Relaxed structures: Fm-3m KF(100) on F-43m SiGe(110)

6 cells of KF(100) on 4 of SiGe(110), with [001] along [001]; the film is strained by +4.8% and −1.2% in the plane and −0.4% along its normal. The learned potential PET-MAD placed the film on the substrate, for up to three pairs of terminations. DFT then relaxed up to 6 Å on each side of the interface, with the rest of the substrate held and the rest of the film rigid, and the same atoms of each slab alone.

The interface (42 F, 48 Ge, 8 H, 42 K and 48 Si atoms), relaxed in r2SCAN+rVV10:
188
Lattice="0 5.5305 0 -15.6426 0 0 0 0 56" pbc="T T F"
H -15.629 0.519 6.994
H -11.718 0.519 6.994
H -7.807 0.519 6.994
H -3.897 0.519 6.994
H -13.681 3.64 6.964
H -9.77 3.64 6.964
H -5.859 3.64 6.964
H -1.949 3.64 6.964
Si -15.635 1.399 8.201
Si -11.725 1.399 8.201
Si -7.814 1.399 8.201
Si -3.903 1.399 8.201
Ge -13.68 2.748 8.217
Ge -9.769 2.748 8.217
Ge -5.858 2.748 8.217
Ge -1.948 2.748 8.217
Ge -15.635 0.002 10.137
Ge -11.725 0.002 10.137
Ge -7.814 0.002 10.137
Ge -3.903 0.002 10.137
Si -13.681 4.153 10.136
Si -9.771 4.153 10.136
Si -5.86 4.153 10.136
Si -1.95 4.153 10.136
Si -15.64 1.384 12.089
Si -11.729 1.384 12.089
Si -7.819 1.384 12.089
Si -3.908 1.384 12.089
Ge -13.683 2.767 12.091
Ge -9.773 2.767 12.091
Ge -5.862 2.767 12.091
Ge -1.952 2.767 12.091
Ge -11.732 0 14.045
Ge -7.821 0 14.045
Ge -3.911 0 14.045
Ge 0 0 14.045
Si -13.687 4.148 14.045
Si -9.777 4.148 14.045
Si -5.866 4.148 14.045
Si -1.955 4.148 14.045
Si -11.732 1.383 16
Si -7.821 1.383 16
Si -3.911 1.383 16
Si 0 1.383 16
Ge -13.687 2.765 16
Ge -9.777 2.765 16
Ge -5.866 2.765 16
Ge -1.955 2.765 16
Ge -11.732 0 17.956
Ge -7.821 0 17.956
Ge -3.911 0 17.956
Ge 0 0 17.956
Si -13.687 4.148 17.956
Si -9.777 4.148 17.956
Si -5.866 4.148 17.956
Si -1.955 4.148 17.956
Si -11.732 1.383 19.911
Si -7.821 1.383 19.911
Si -3.911 1.383 19.911
Si 0 1.383 19.911
Ge -13.687 2.765 19.911
Ge -9.777 2.765 19.911
Ge -5.866 2.765 19.911
Ge -1.955 2.765 19.911
Ge -11.732 0 21.866
Ge -7.821 0 21.866
Ge -3.911 0 21.866
Ge 0 0 21.866
Si -13.687 4.148 21.866
Si -9.777 4.148 21.866
Si -5.866 4.148 21.866
Si -1.955 4.148 21.866
Si -11.732 1.383 23.822
Si -7.821 1.383 23.822
Si -3.911 1.383 23.822
Si 0 1.383 23.822
Ge -13.687 2.765 23.822
Ge -9.777 2.765 23.822
Ge -5.866 2.765 23.822
Ge -1.955 2.765 23.822
Ge -11.738 0.015 25.794
Ge -7.816 0.015 25.794
Ge -3.905 0.018 25.801
Ge -0.004 0.019 25.801
Si -13.694 4.155 25.779
Si -9.777 4.161 25.778
Si -5.858 4.156 25.778
Si -1.954 4.15 25.781
Ge -13.701 2.738 27.745
Ge -9.776 2.729 27.733
Ge -5.851 2.739 27.745
Si -3.902 1.332 27.821
Si -0.007 1.332 27.822
Si -11.74 1.358 27.789
Si -7.812 1.358 27.789
Ge -1.955 2.742 27.756
Si -13.695 4.58 29.227
Si -9.777 4.568 29.21
Si -5.858 4.582 29.226
Si -1.955 4.593 29.235
Ge -11.724 0.219 29.946
Ge -7.83 0.219 29.946
Ge -15.637 0.212 30.025
Ge -3.916 0.212 30.025
K -9.77 2.076 33.131
K -14.985 2.11 33.163
K -4.555 2.109 33.165
F -1.949 2.14 33.233
F -9.77 4.838 33.18
F -14.984 4.859 33.187
F -4.556 4.859 33.188
K -1.949 4.901 33.214
F -12.383 2.131 33.256
F -7.157 2.131 33.255
K -12.379 4.868 33.258
K -7.161 4.871 33.257
F -14.984 2.099 35.805
K -12.374 2.102 35.832
F -9.769 2.088 35.792
K -7.164 2.104 35.832
F -4.553 2.099 35.805
K -1.947 2.111 35.823
K -14.985 4.867 35.816
F -12.377 4.87 35.839
K -9.769 4.854 35.811
F -7.16 4.871 35.839
K -4.552 4.865 35.817
F -1.947 4.879 35.818
K -14.982 2.098 38.449
F -12.375 2.098 38.449
K -9.768 2.098 38.449
F -7.161 2.098 38.449
K -4.554 2.098 38.449
F -1.946 2.098 38.449
F -14.982 4.863 38.449
K -12.375 4.863 38.449
F -9.768 4.863 38.449
K -7.161 4.863 38.449
F -4.554 4.863 38.449
K -1.946 4.863 38.449
F -14.982 2.098 41.078
K -12.375 2.098 41.078
F -9.768 2.098 41.078
K -7.161 2.098 41.078
F -4.554 2.098 41.078
K -1.946 2.098 41.078
K -14.982 4.863 41.078
F -12.375 4.863 41.078
K -9.768 4.863 41.078
F -7.161 4.863 41.078
K -4.554 4.863 41.078
F -1.946 4.863 41.078
K -14.982 2.098 43.707
F -12.375 2.098 43.707
K -9.768 2.098 43.707
F -7.161 2.098 43.707
K -4.554 2.098 43.707
F -1.946 2.098 43.707
F -14.982 4.863 43.707
K -12.375 4.863 43.707
F -9.768 4.863 43.707
K -7.161 4.863 43.707
F -4.554 4.863 43.707
K -1.946 4.863 43.707
K -12.366 2.106 46.339
K -7.152 2.106 46.339
K -1.938 2.106 46.339
K -14.973 4.871 46.339
K -9.759 4.871 46.339
K -4.545 4.871 46.339
F -14.98 2.098 46.35
F -9.765 2.098 46.35
F -4.551 2.098 46.35
F -12.373 4.863 46.35
F -7.158 4.863 46.35
F -1.944 4.863 46.35
F -12.377 2.095 48.949
F -7.163 2.095 48.949
F -1.948 2.095 48.949
F -14.984 4.86 48.949
F -9.77 4.86 48.949
F -4.556 4.86 48.949
K -14.983 2.098 48.97
K -9.769 2.098 48.97
K -4.554 2.098 48.97
K -12.376 4.864 48.97
K -7.162 4.864 48.97
K -1.947 4.864 48.97

The strained slab of Fm-3m KF(100) alone (42 F and 42 K atoms), relaxed in r2SCAN+rVV10:
84
Lattice="0 5.5305 0 -15.6426 0 0 0 0 28.8" pbc="T T F"
K -14.98 2.089 6.508
F -12.373 2.088 6.527
K -9.765 2.089 6.508
F -7.159 2.088 6.527
K -4.551 2.089 6.508
F -1.945 2.088 6.527
F -14.98 4.854 6.527
K -12.373 4.854 6.508
F -9.766 4.854 6.527
K -7.158 4.854 6.508
F -4.552 4.854 6.527
K -1.944 4.854 6.508
F -14.98 2.089 9.134
K -12.372 2.089 9.142
F -9.766 2.089 9.134
K -7.158 2.089 9.142
F -4.552 2.089 9.134
K -1.944 2.089 9.142
K -14.979 4.854 9.142
F -12.373 4.854 9.134
K -9.765 4.854 9.142
F -7.159 4.854 9.134
K -4.551 4.854 9.142
F -1.945 4.854 9.134
K -14.979 2.089 11.771
F -12.372 2.089 11.771
K -9.765 2.089 11.771
F -7.158 2.089 11.771
K -4.551 2.089 11.771
F -1.944 2.089 11.771
F -14.979 4.854 11.771
K -12.372 4.854 11.771
F -9.765 4.854 11.771
K -7.158 4.854 11.771
F -4.551 4.854 11.771
K -1.944 4.854 11.771
F -14.979 2.089 14.4
K -12.372 2.089 14.4
F -9.765 2.089 14.4
K -7.158 2.089 14.4
F -4.551 2.089 14.4
K -1.944 2.089 14.4
K -14.979 4.854 14.4
F -12.372 4.854 14.4
K -9.765 4.854 14.4
F -7.158 4.854 14.4
K -4.551 4.854 14.4
F -1.944 4.854 14.4
K -14.979 2.089 17.029
F -12.372 2.089 17.029
K -9.765 2.089 17.029
F -7.158 2.089 17.029
K -4.551 2.089 17.029
F -1.944 2.089 17.029
F -14.979 4.854 17.029
K -12.372 4.854 17.029
F -9.765 4.854 17.029
K -7.158 4.854 17.029
F -4.551 4.854 17.029
K -1.944 4.854 17.029
F -14.977 2.089 19.672
K -12.363 2.097 19.661
F -9.762 2.089 19.672
K -7.149 2.097 19.661
F -4.548 2.089 19.672
K -1.935 2.097 19.661
K -14.97 4.862 19.661
F -12.37 4.854 19.672
K -9.756 4.862 19.661
F -7.155 4.854 19.672
K -4.542 4.862 19.661
F -1.941 4.854 19.672
K -14.98 2.089 22.292
F -12.374 2.086 22.271
K -9.766 2.089 22.292
F -7.16 2.086 22.271
K -4.551 2.089 22.292
F -1.945 2.086 22.271
F -14.981 4.851 22.271
K -12.373 4.854 22.292
F -9.767 4.851 22.271
K -7.159 4.854 22.292
F -4.553 4.851 22.271
K -1.944 4.854 22.292
